Relaxed structures: P-4m2 AlGaAs2(100) [zincblende (110)] on Fd-3m Ge(110)

1 cell of AlGaAs2(100) on 1 of Ge(110), with [010] along [1-10]; the film is strained by +0.1% and −0.2% in the plane and +0.2% along its normal. The learned potential PET-MAD placed the film on the substrate, for up to three pairs of terminations. DFT then relaxed up to 6 Å on each side of the interface, with the rest of the substrate held and the rest of the film rigid, and the same atoms of each slab alone.

The interface (6 Al, 12 As, 6 Ga, 22 Ge and 2 H atoms), relaxed in r2SCAN+rVV10:
48
Lattice="4.0008 0 0 0 5.658 0 0 0 60.48" pbc="T T F"
H 0.011 1.942 7.506
H 2.002 5.136 7.503
Ge 0.004 2.852 8.748
Ge 2.004 4.229 8.748
Ge 2.004 0.001 10.72
Ge 0.004 1.418 10.719
Ge 0.002 2.829 12.722
Ge 2.003 4.246 12.722
Ge 2 0 14.723
Ge 0 1.415 14.723
Ge 0 2.829 16.723
Ge 2 4.244 16.723
Ge 2 0 18.723
Ge 0 1.415 18.723
Ge 0 2.829 20.724
Ge 2 4.244 20.724
Ge 2 0 22.724
Ge 0 1.415 22.724
Ge 3.998 2.831 24.729
Ge 1.998 4.246 24.72
Ge 3.996 1.409 26.73
Ge 1.995 5.652 26.719
Ge 3.994 2.904 28.68
Ge 1.993 4.315 28.762
Al 1.99 0.144 30.73
As 3.991 1.571 30.756
Ga 3.988 3.023 32.745
As 1.988 4.434 32.763
As 3.986 1.6 34.747
Al 1.986 0.188 34.758
Ga 3.985 3.009 36.757
As 1.985 4.434 36.757
Al 1.985 0.18 38.759
As 3.987 1.585 38.758
Ga 3.985 3.009 40.76
As 1.985 4.434 40.76
Al 1.985 0.18 42.762
As 3.987 1.585 42.761
Ga 3.985 3.009 44.763
As 1.985 4.434 44.763
Al 1.985 0.18 46.765
As 3.987 1.585 46.764
Ga 3.99 3.026 48.742
As 1.99 4.459 48.787
As 3.991 1.577 50.74
Al 1.991 0.167 50.863
Ga 3.986 3.426 52.298
As 1.987 4.59 52.997

The strained slab of P-4m2 AlGaAs2(100) [zincblende (110)] alone (6 Al, 12 As and 6 Ga atoms), relaxed in r2SCAN+rVV10:
24
Lattice="4.0008 0 0 0 5.658 0 0 0 35.84" pbc="T T F"
As 3.979 1.791 6.671
Al 1.978 0.612 7.341
Ga 3.98 3.002 8.825
As 1.98 4.432 8.915
Al 1.979 0.202 10.927
As 3.98 1.628 10.891
Ga 3.978 3.019 12.915
As 1.979 4.445 12.916
Al 1.979 0.191 14.917
As 3.981 1.595 14.917
Ga 3.978 3.019 16.918
As 1.979 4.445 16.918
Al 1.979 0.191 18.92
As 3.981 1.595 18.92
Ga 3.978 3.019 20.921
As 1.979 4.445 20.921
Al 1.979 0.191 22.923
As 3.981 1.595 22.922
Ga 3.984 3.036 24.9
As 1.984 4.469 24.945
As 3.985 1.588 26.898
Al 1.985 0.177 27.021
Ga 3.98 3.436 28.457
As 1.981 4.6 29.155

The interface (6 Al, 12 As, 6 Ga, 22 Ge and 2 H atoms), relaxed in r2SCAN+rVV10:
48
Lattice="4.0008 0 0 0 5.658 0 0 0 60.48" pbc="T T F"
H 0.011 1.942 7.514
H 2.002 5.136 7.51
Ge 0.004 2.852 8.755
Ge 2.004 4.229 8.755
Ge 2.004 0.001 10.727
Ge 0.004 1.418 10.727
Ge 0.002 2.829 12.729
Ge 2.003 4.246 12.729
Ge 2 0 14.73
Ge 0 1.415 14.73
Ge 0 2.829 16.73
Ge 2 4.244 16.73
Ge 2 0 18.731
Ge 0 1.415 18.731
Ge 0 2.829 20.731
Ge 2 4.244 20.731
Ge 2 0 22.731
Ge 0 1.415 22.731
Ge 3.999 2.833 24.735
Ge 1.999 4.248 24.73
Ge 1.998 0 26.729
Ge 3.998 1.416 26.738
Ge 3.997 2.894 28.7
Ge 1.997 4.305 28.763
Ga 1.995 0.116 30.707
As 3.996 1.551 30.755
Al 3.994 3.016 32.739
As 1.993 4.423 32.755
As 3.993 1.593 34.739
Ga 1.992 0.177 34.751
Al 3.991 3.006 36.746
As 1.992 4.411 36.746
Ga 1.99 0.176 38.747
As 3.991 1.602 38.747
Al 3.991 3.006 40.749
As 1.992 4.411 40.748
Ga 1.99 0.176 42.75
As 3.991 1.602 42.75
Al 3.991 3.006 44.752
As 1.992 4.411 44.751
Ga 1.99 0.176 46.753
As 3.991 1.602 46.753
Al 3.992 3.021 48.741
As 1.992 4.439 48.769
As 3.996 1.591 50.742
Ga 1.997 0.162 50.837
Al 3.987 3.423 52.324
As 1.988 4.603 52.986

The strained slab of P-4m2 AlGaAs2(100) [zincblende (110)] alone (6 Al, 12 As and 6 Ga atoms), relaxed in r2SCAN+rVV10:
24
Lattice="4.0008 0 0 0 5.658 0 0 0 35.84" pbc="T T F"
As 3.988 1.768 6.682
Ga 1.987 0.602 7.38
Al 3.989 2.998 8.82
As 1.988 4.415 8.935
Ga 1.987 0.2 10.938
As 3.987 1.627 10.89
Al 3.986 3.017 12.915
As 1.987 4.422 12.914
Ga 1.984 0.187 14.916
As 3.986 1.613 14.916
Al 3.986 3.017 16.918
As 1.987 4.422 16.917
Ga 1.984 0.187 18.919
As 3.986 1.613 18.919
Al 3.986 3.017 20.921
As 1.987 4.422 20.92
Ga 1.984 0.187 22.921
As 3.986 1.613 22.922
Al 3.986 3.031 24.91
As 1.986 4.45 24.938
As 3.991 1.601 26.911
Ga 1.991 0.173 27.005
Al 3.982 3.434 28.493
As 1.983 4.614 29.154
